Relaxed structures from a DFT study of N2O adsorbed on β-Si3N4(0001) with 6.0 OH and 6.0 NH per nm²

They can include metastable forms and reference structures, such as a clean host or a free molecule. Learned potentials proposed many of the starting structures, and made any amorphous part.

A slab (H36N62O10Si45), relaxed in r2SCAN+rVV10 with the first 60 atoms held:
153
Lattice="13.1581 0 0 -6.5791 11.3953 0 0 0 25" pbc="T T F"
H 10.907 0.976 5
H 6.859 1.361 5
H 1.971 1.461 5
H 4.328 4.775 5
H 0.28 5.159 5
H 8.55 5.26 5
H -2.251 8.573 5
H 6.859 8.957 5
H 1.971 9.058 5
H 4.546 1.866 5.36
H -0.657 2.727 5.36
H 9.268 3.005 5.359
H -2.033 5.664 5.36
H 5.922 6.525 5.36
H 2.689 6.803 5.359
H 4.546 9.463 5.36
H -0.657 10.323 5.36
H -3.89 10.602 5.359
N 8.772 0 6.197
Si 10.487 0.212 6.197
Si 7.731 1.379 6.197
Si 1.52 2.207 6.197
N -0.203 2.392 6.197
N 4.609 2.426 6.197
N 8.752 2.779 6.197
N 2.193 3.798 6.197
Si 3.908 4.011 6.197
Si 1.152 5.177 6.197
Si 8.099 6.006 6.197
N -1.97 6.225 6.197
N 6.376 6.191 6.197
N 2.173 6.577 6.197
N -4.386 7.597 6.197
Si -2.672 7.809 6.197
Si 7.731 8.975 6.197
Si 1.52 9.804 6.197
N -0.203 9.989 6.197
N 4.609 10.023 6.197
N -4.406 10.375 6.197
N 4.386 0 7.649
N 10.985 1.02 7.649
N 1.97 1.372 7.649
N 6.782 1.406 7.649
Si 5.059 1.591 7.649
Si -1.152 2.42 7.649
Si 9.251 3.586 7.649
N -2.193 3.799 7.649
N 4.406 4.818 7.649
N 0.203 5.205 7.649
N 8.549 5.171 7.649
Si -1.52 5.389 7.649
Si 5.427 6.218 7.649
Si 2.672 7.384 7.649
N 4.386 7.597 7.649
N -2.173 8.617 7.649
N 1.97 8.969 7.649
N 6.782 9.003 7.649
Si 5.059 9.188 7.649
Si -1.152 10.017 7.649
Si -3.908 11.183 7.649
N 8.773 -0.001 9.117
Si 10.492 0.199 9.098
Si 7.74 1.389 9.098
Si 1.504 2.209 9.099
N -0.222 2.398 9.1
N 4.614 2.409 9.099
N 8.765 2.791 9.101
N 2.192 3.798 9.121
Si 3.913 3.997 9.097
Si 1.16 5.189 9.099
Si 8.084 6.008 9.098
N -1.966 6.207 9.1
N 6.358 6.197 9.1
N 2.186 6.589 9.1
N -4.386 7.597 9.119
Si -2.666 7.795 9.098
Si 7.74 8.988 9.098
Si 1.505 9.806 9.098
N -0.221 9.994 9.1
N 4.614 10.006 9.1
N -4.393 10.389 9.101
N 10.995 0.996 10.548
N 6.8 1.424 10.549
N 4.412 4.798 10.546
N 8.52 5.175 10.55
N -2.164 8.592 10.549
N 1.943 8.972 10.549
N 6.799 9.026 10.55
N 1.941 1.375 10.55
Si 5.08 1.588 10.563
Si -1.166 2.406 10.564
Si 9.241 3.604 10.565
N 0.219 5.226 10.55
Si -1.502 5.386 10.565
Si 5.414 6.205 10.563
Si 2.664 7.403 10.564
Si 5.078 9.186 10.565
Si -1.164 10.002 10.564
Si -3.913 11.202 10.565
N 4.387 0 10.663
N 10.962 3.799 10.665
N 4.385 7.599 10.664
Si 10.468 0.224 12.015
Si 7.727 1.358 12.018
Si 1.536 2.217 12.016
N -0.167 2.421 11.967
N 4.572 2.453 11.956
N 8.75 2.736 11.973
Si 3.89 4.021 12.009
Si 1.15 5.157 12.019
Si 8.114 6.017 12.016
N -2.012 6.244 11.97
N 6.41 6.216 11.971
N 2.176 6.532 11.97
Si -2.69 7.82 12.016
Si 7.73 8.958 12.017
Si 1.537 9.815 12.015
N -0.167 10.013 11.97
N 4.569 10.044 11.97
N -4.401 10.332 11.972
N 8.772 0 12.135
N 2.193 3.798 12.149
N -4.388 7.598 12.141
H 9.519 2.644 12.637
H -0.474 3.129 12.635
H -2.472 5.624 12.636
H 2.942 6.445 12.637
H 6.105 6.929 12.634
H 4.105 9.424 12.634
H -3.63 10.239 12.634
H -0.474 10.72 12.638
H 4.178 1.838 12.665
H 1.869 0.435 13.245
O 10.919 1.095 13.319
O 6.771 1.288 13.337
O 2.045 1.387 13.326
H 11.838 1.399 13.258
H 8.449 4.241 13.254
O 4.343 4.887 13.32
O 0.171 5.114 13.322
H 5.262 5.192 13.25
O 8.64 5.19 13.321
H -0.551 5.759 13.262
H 1.866 8.043 13.262
O -2.239 8.689 13.321
O 6.75 8.915 13.321
H -1.32 8.993 13.26
O 2.066 8.99 13.32
H 6.026 9.557 13.255
H 6.081 1.962 13.389
O 4.406 2.28 15.109
N 3.461 2.908 15.447
N 2.565 3.503 15.769

A slab (H36N62O10Si45), relaxed in r2SCAN+rVV10 with the first 60 atoms held:
153
Lattice="13.1581 0 0 -6.5791 11.3953 0 0 0 25" pbc="T T F"
H 10.907 0.976 5
H 6.859 1.361 5
H 1.971 1.461 5
H 4.328 4.775 5
H 0.28 5.159 5
H 8.55 5.26 5
H -2.251 8.573 5
H 6.859 8.957 5
H 1.971 9.058 5
H 4.546 1.866 5.36
H -0.657 2.727 5.36
H 9.268 3.005 5.359
H -2.033 5.664 5.36
H 5.922 6.525 5.36
H 2.689 6.803 5.359
H 4.546 9.463 5.36
H -0.657 10.323 5.36
H -3.89 10.602 5.359
N 8.772 0 6.197
Si 10.487 0.212 6.197
Si 7.731 1.379 6.197
Si 1.52 2.207 6.197
N -0.203 2.392 6.197
N 4.609 2.426 6.197
N 8.752 2.779 6.197
N 2.193 3.798 6.197
Si 3.908 4.011 6.197
Si 1.152 5.177 6.197
Si 8.099 6.006 6.197
N -1.97 6.225 6.197
N 6.376 6.191 6.197
N 2.173 6.577 6.197
N -4.386 7.597 6.197
Si -2.672 7.809 6.197
Si 7.731 8.975 6.197
Si 1.52 9.804 6.197
N -0.203 9.989 6.197
N 4.609 10.023 6.197
N -4.406 10.375 6.197
N 4.386 0 7.649
N 10.985 1.02 7.649
N 1.97 1.372 7.649
N 6.782 1.406 7.649
Si 5.059 1.591 7.649
Si -1.152 2.42 7.649
Si 9.251 3.586 7.649
N -2.193 3.799 7.649
N 4.406 4.818 7.649
N 0.203 5.205 7.649
N 8.549 5.171 7.649
Si -1.52 5.389 7.649
Si 5.427 6.218 7.649
Si 2.672 7.384 7.649
N 4.386 7.597 7.649
N -2.173 8.617 7.649
N 1.97 8.969 7.649
N 6.782 9.003 7.649
Si 5.059 9.188 7.649
Si -1.152 10.017 7.649
Si -3.908 11.183 7.649
N 8.771 0 9.117
Si 10.491 0.199 9.098
Si 7.74 1.391 9.098
Si 1.505 2.21 9.097
N -0.221 2.396 9.099
N 4.613 2.409 9.1
N 8.765 2.791 9.1
N 2.193 3.799 9.121
Si 3.913 3.997 9.099
Si 1.161 5.19 9.099
Si 8.084 6.008 9.098
N -1.966 6.206 9.101
N 6.358 6.196 9.1
N 2.188 6.589 9.1
N -4.386 7.597 9.119
Si -2.665 7.795 9.098
Si 7.74 8.988 9.098
Si 1.505 9.806 9.098
N -0.221 9.994 9.1
N 4.614 10.006 9.101
N -4.392 10.388 9.1
N 10.991 0.996 10.549
N 1.949 1.377 10.546
N 6.799 1.428 10.548
N 8.523 5.175 10.549
N -2.162 8.591 10.55
N 1.944 8.972 10.548
N 6.8 9.026 10.55
Si 5.079 1.588 10.564
Si -1.165 2.403 10.563
Si 9.244 3.604 10.564
N 4.415 4.794 10.55
N 0.22 5.228 10.55
Si -1.501 5.384 10.565
Si 5.415 6.204 10.565
Si 2.667 7.403 10.564
Si 5.08 9.187 10.565
Si -1.163 10.001 10.565
Si -3.912 11.201 10.563
N 4.388 0 10.664
N -2.194 3.797 10.663
N 4.387 7.599 10.665
Si 10.47 0.226 12.018
Si 7.731 1.358 12.015
Si 1.536 2.217 12.009
N -0.161 2.411 11.956
N 4.568 2.446 11.97
N 8.754 2.735 11.97
Si 3.891 4.022 12.019
Si 1.152 5.158 12.016
Si 8.117 6.016 12.016
N -2.01 6.242 11.972
N 6.414 6.217 11.97
N 2.18 6.531 11.967
Si -2.687 7.819 12.017
Si 7.732 8.956 12.016
Si 1.539 9.814 12.015
N -0.166 10.013 11.97
N 4.574 10.047 11.973
N -4.401 10.333 11.971
N 8.772 0 12.135
N 2.193 3.799 12.149
N -4.385 7.598 12.142
H 4.11 1.826 12.637
H 9.521 2.647 12.638
H -2.476 5.621 12.634
H 2.947 6.443 12.634
H 6.106 6.926 12.636
H 4.109 9.427 12.637
H -3.631 10.241 12.634
H -0.471 10.725 12.634
H -0.498 3.059 12.666
H -0.558 5.76 13.246
H 1.865 0.444 13.251
O 10.887 1.089 13.338
O 6.752 1.312 13.32
O 2.06 1.392 13.32
H 6.032 1.959 13.262
H 8.448 4.243 13.26
O 4.344 4.891 13.322
O 0.178 5.132 13.326
H 5.263 5.194 13.262
O 8.644 5.191 13.321
H 1.872 8.04 13.258
O -2.234 8.688 13.321
O 6.754 8.915 13.321
H -1.315 8.995 13.254
O 2.067 8.988 13.319
H 6.027 9.554 13.253
H 11.816 1.349 13.391
O -0.235 2.636 15.107
N 0.781 3.134 15.452
N 1.745 3.606 15.783

A slab (H36N62O10Si45), relaxed in r2SCAN+rVV10 with the first 60 atoms held:
153
Lattice="13.1581 0 0 -6.5791 11.3953 0 0 0 25" pbc="T T F"
H 10.907 0.976 5
H 6.859 1.361 5
H 1.971 1.461 5
H 4.328 4.775 5
H 0.28 5.159 5
H 8.55 5.26 5
H -2.251 8.573 5
H 6.859 8.957 5
H 1.971 9.058 5
H 4.546 1.866 5.36
H -0.657 2.727 5.36
H 9.268 3.005 5.359
H -2.033 5.664 5.36
H 5.922 6.525 5.36
H 2.689 6.803 5.359
H 4.546 9.463 5.36
H -0.657 10.323 5.36
H -3.89 10.602 5.359
N 8.772 0 6.197
Si 10.487 0.212 6.197
Si 7.731 1.379 6.197
Si 1.52 2.207 6.197
N -0.203 2.392 6.197
N 4.609 2.426 6.197
N 8.752 2.779 6.197
N 2.193 3.798 6.197
Si 3.908 4.011 6.197
Si 1.152 5.177 6.197
Si 8.099 6.006 6.197
N -1.97 6.225 6.197
N 6.376 6.191 6.197
N 2.173 6.577 6.197
N -4.386 7.597 6.197
Si -2.672 7.809 6.197
Si 7.731 8.975 6.197
Si 1.52 9.804 6.197
N -0.203 9.989 6.197
N 4.609 10.023 6.197
N -4.406 10.375 6.197
N 4.386 0 7.649
N 10.985 1.02 7.649
N 1.97 1.372 7.649
N 6.782 1.406 7.649
Si 5.059 1.591 7.649
Si -1.152 2.42 7.649
Si 9.251 3.586 7.649
N -2.193 3.799 7.649
N 4.406 4.818 7.649
N 0.203 5.205 7.649
N 8.549 5.171 7.649
Si -1.52 5.389 7.649
Si 5.427 6.218 7.649
Si 2.672 7.384 7.649
N 4.386 7.597 7.649
N -2.173 8.617 7.649
N 1.97 8.969 7.649
N 6.782 9.003 7.649
Si 5.059 9.188 7.649
Si -1.152 10.017 7.649
Si -3.908 11.183 7.649
N 8.772 0 9.12
Si 10.492 0.198 9.098
Si 7.739 1.391 9.098
Si 1.505 2.209 9.099
N -0.221 2.397 9.099
N 4.614 2.409 9.101
N 8.764 2.792 9.1
N 2.193 3.799 9.118
Si 3.914 3.997 9.099
Si 1.161 5.189 9.098
Si 8.083 6.008 9.098
N -1.967 6.207 9.098
N 6.357 6.196 9.1
N 2.187 6.59 9.1
N -4.386 7.598 9.12
Si -2.666 7.795 9.098
Si 7.74 8.989 9.099
Si 1.505 9.806 9.098
N -0.221 9.994 9.099
N 4.614 10.005 9.101
N -4.392 10.389 9.101
N 10.995 0.994 10.548
N 0.219 5.228 10.547
N 8.52 5.176 10.55
N -2.161 8.589 10.549
N 1.943 8.973 10.549
N 1.942 1.377 10.551
N 6.799 1.429 10.551
Si 5.077 1.588 10.566
Si -1.167 2.405 10.561
Si 9.243 3.606 10.562
N 4.417 4.791 10.551
Si -1.501 5.384 10.561
Si 5.415 6.203 10.565
Si 2.665 7.403 10.564
N 6.802 9.026 10.552
Si 5.081 9.184 10.566
Si -1.166 10.002 10.561
Si -3.914 11.203 10.567
N 4.387 0 10.661
N 10.963 3.798 10.657
N 4.387 7.597 10.664
Si 10.471 0.223 12.016
Si 7.735 1.361 12.015
Si 1.53 2.22 12.016
N -0.172 2.424 11.965
N 4.567 2.442 11.974
N 8.759 2.736 11.969
Si 3.889 4.019 12.018
Si 1.15 5.159 12.015
Si 8.116 6.017 12.018
N -2.015 6.237 11.964
N 6.413 6.219 11.97
N 2.176 6.534 11.969
Si -2.687 7.815 12.016
Si 7.736 8.959 12.02
Si 1.539 9.815 12.016
N -0.167 10.017 11.968
N 4.569 10.042 11.97
N -4.397 10.333 11.972
N 8.773 0.001 12.142
N 2.191 3.801 12.137
N -4.383 7.598 12.149
H 4.113 1.82 12.644
H 9.528 2.646 12.633
H -0.479 3.133 12.631
H -2.474 5.616 12.631
H 2.943 6.444 12.636
H 6.106 6.929 12.635
H 4.108 9.422 12.636
H -0.469 10.751 12.609
H -3.639 10.272 12.652
H 6.015 1.945 13.24
H -1.277 8.971 13.196
H 1.866 0.461 13.297
O 10.923 1.093 13.32
O 6.755 1.321 13.321
O 2.041 1.413 13.333
H 11.841 1.401 13.255
H 8.446 4.24 13.256
O 4.341 4.889 13.321
O 0.171 5.116 13.319
H 5.26 5.194 13.259
O 8.641 5.188 13.322
H -0.551 5.761 13.259
H 1.864 8.043 13.267
O -2.194 8.668 13.316
O 6.756 8.917 13.324
O 2.065 8.991 13.321
H 6.032 9.56 13.261
O 4.292 0.109 14.543
N -1.431 10.911 15.106
N -0.615 10.346 15.632

A slab (H36N62O10Si45), relaxed in r2SCAN+rVV10 with the first 60 atoms held:
153
Lattice="13.1581 0 0 -6.5791 11.3953 0 0 0 25" pbc="T T F"
H 10.907 0.976 5
H 6.859 1.361 5
H 1.971 1.461 5
H 4.328 4.775 5
H 0.28 5.159 5
H 8.55 5.26 5
H -2.251 8.573 5
H 6.859 8.957 5
H 1.971 9.058 5
H 4.546 1.866 5.36
H -0.657 2.727 5.36
H 9.268 3.005 5.359
H -2.033 5.664 5.36
H 5.922 6.525 5.36
H 2.689 6.803 5.359
H 4.546 9.463 5.36
H -0.657 10.323 5.36
H -3.89 10.602 5.359
N 8.772 0 6.197
Si 10.487 0.212 6.197
Si 7.731 1.379 6.197
Si 1.52 2.207 6.197
N -0.203 2.392 6.197
N 4.609 2.426 6.197
N 8.752 2.779 6.197
N 2.193 3.798 6.197
Si 3.908 4.011 6.197
Si 1.152 5.177 6.197
Si 8.099 6.006 6.197
N -1.97 6.225 6.197
N 6.376 6.191 6.197
N 2.173 6.577 6.197
N -4.386 7.597 6.197
Si -2.672 7.809 6.197
Si 7.731 8.975 6.197
Si 1.52 9.804 6.197
N -0.203 9.989 6.197
N 4.609 10.023 6.197
N -4.406 10.375 6.197
N 4.386 0 7.649
N 10.985 1.02 7.649
N 1.97 1.372 7.649
N 6.782 1.406 7.649
Si 5.059 1.591 7.649
Si -1.152 2.42 7.649
Si 9.251 3.586 7.649
N -2.193 3.799 7.649
N 4.406 4.818 7.649
N 0.203 5.205 7.649
N 8.549 5.171 7.649
Si -1.52 5.389 7.649
Si 5.427 6.218 7.649
Si 2.672 7.384 7.649
N 4.386 7.597 7.649
N -2.173 8.617 7.649
N 1.97 8.969 7.649
N 6.782 9.003 7.649
Si 5.059 9.188 7.649
Si -1.152 10.017 7.649
Si -3.908 11.183 7.649
N 8.773 -0.001 9.117
Si 10.492 0.199 9.098
Si 7.74 1.389 9.099
Si 1.504 2.209 9.099
N -0.222 2.398 9.1
N 4.615 2.409 9.099
N 8.764 2.791 9.101
N 2.192 3.798 9.12
Si 3.913 3.997 9.097
Si 1.16 5.189 9.099
Si 8.084 6.008 9.098
N -1.966 6.207 9.1
N 6.358 6.197 9.1
N 2.186 6.589 9.1
N -4.386 7.597 9.12
Si -2.666 7.796 9.098
Si 7.74 8.988 9.098
Si 1.505 9.806 9.098
N -0.221 9.994 9.1
N 4.614 10.006 9.1
N -4.392 10.389 9.101
N 10.995 0.996 10.548
N 4.412 4.799 10.544
N -2.164 8.593 10.549
N 1.943 8.972 10.547
N 6.799 9.026 10.55
N 1.941 1.375 10.55
N 6.8 1.423 10.55
Si 5.081 1.589 10.564
Si -1.166 2.406 10.564
Si 9.24 3.604 10.566
N 0.219 5.225 10.55
N 8.52 5.175 10.55
Si -1.502 5.386 10.565
Si 5.414 6.206 10.562
Si 2.664 7.403 10.564
Si 5.078 9.186 10.564
Si -1.164 10.002 10.565
Si -3.912 11.202 10.565
N 4.387 0.001 10.664
N 10.962 3.798 10.665
N 4.385 7.599 10.664
Si 10.469 0.224 12.014
Si 7.727 1.357 12.02
Si 1.536 2.217 12.016
N -0.167 2.422 11.967
N 4.574 2.457 11.956
N 8.747 2.737 11.975
Si 3.89 4.023 12.008
Si 1.149 5.157 12.019
Si 8.114 6.017 12.016
N -2.013 6.244 11.97
N 6.41 6.217 11.97
N 2.175 6.532 11.969
Si -2.69 7.82 12.016
Si 7.73 8.958 12.017
Si 1.538 9.814 12.014
N -0.166 10.011 11.97
N 4.57 10.044 11.97
N -4.401 10.333 11.972
N 8.773 -0.001 12.131
N 2.193 3.799 12.149
N -4.388 7.598 12.141
H 9.517 2.643 12.638
H -0.474 3.13 12.634
H -2.474 5.624 12.635
H 2.942 6.444 12.635
H 6.106 6.932 12.632
H 4.105 9.424 12.634
H -3.63 10.238 12.634
H -0.472 10.719 12.638
H 4.186 1.839 12.666
H 1.866 0.435 13.244
H 5.259 5.203 13.243
O 10.919 1.095 13.318
O 6.781 1.268 13.344
O 2.044 1.386 13.326
H 11.838 1.4 13.257
H 8.45 4.241 13.251
O 4.339 4.898 13.314
O 0.17 5.116 13.322
O 8.639 5.19 13.321
H -0.553 5.76 13.259
H 1.868 8.043 13.261
O -2.238 8.689 13.321
O 6.75 8.916 13.321
H -1.319 8.994 13.259
O 2.068 8.99 13.319
H 6.025 9.557 13.253
H 6.102 1.945 13.45
N 4.376 2.363 15.195
N 3.443 2.95 15.426
O 2.471 3.562 15.667
